Relaxed surfaces of Fe4AlSi3 (R3)

Miller indices refer to the conventional cell with roughly a = 6.4 Å, c = 7.8 Å. A slab's termination, or an adsorbate's site, needn't be the most stable one. Unless it was free, the lattice is the bulk crystal's, which may come from another functional.

A (10-14) slab (6 Al, 24 Fe and 18 Si atoms, net moment 40.5 μB), relaxed in r2SCAN with the first 16 atoms held:
48
Lattice="6.2946 0 0 0 7.736 0 0 0 24.6023" pbc="T T F"
Si 5.684 5.599 10.803
Fe 3.974 7.411 11.008
Fe 3.147 2.206 11.201
Si 1.61 3.972 11.396
Fe 1.588 6.221 11.442
Al 0 0.403 11.56
Si 5.295 2.978 11.758
Fe 3.879 4.875 11.933
Si 2.537 0.477 12.669
Fe 0.827 2.29 12.875
Fe 0 4.82 13.067
Fe 4.736 1.099 13.309
Si 4.758 6.586 13.262
Al 3.147 3.017 13.426
Si 2.148 5.592 13.624
Fe 0.732 7.489 13.799
Si 5.849 0.398 7.178
Fe 3.87 2.031 7.261
Al 6.277 2.963 7.65
Fe 3.302 4.644 7.568
Fe 1.675 1.045 7.709
Si 1.646 6.49 7.759
Si 5.351 5.56 8.08
Fe 3.875 7.375 8.089
Si 2.473 2.957 8.898
Fe 0.855 4.749 9.122
Fe 0.008 7.331 9.402
Si 4.771 1.313 9.517
Fe 4.729 3.588 9.534
Al 3.152 5.538 9.719
Si 2.144 0.359 9.86
Fe 0.688 2.284 10.05
Si 5.646 3.121 14.507
Fe 3.953 4.921 14.718
Fe 3.145 7.402 14.983
Si 1.645 1.452 15.16
Fe 1.561 3.722 15.155
Al 6.287 5.662 15.269
Si 5.318 0.435 15.534
Fe 3.901 2.303 15.669
Si 2.562 5.613 16.499
Fe 0.975 7.455 16.656
Fe 6.215 2.247 16.808
Si 4.662 4.056 16.918
Fe 4.745 6.348 16.994
Si 2.211 2.807 17.311
Fe 0.661 4.561 17.342
Al 3.345 0.567 17.352
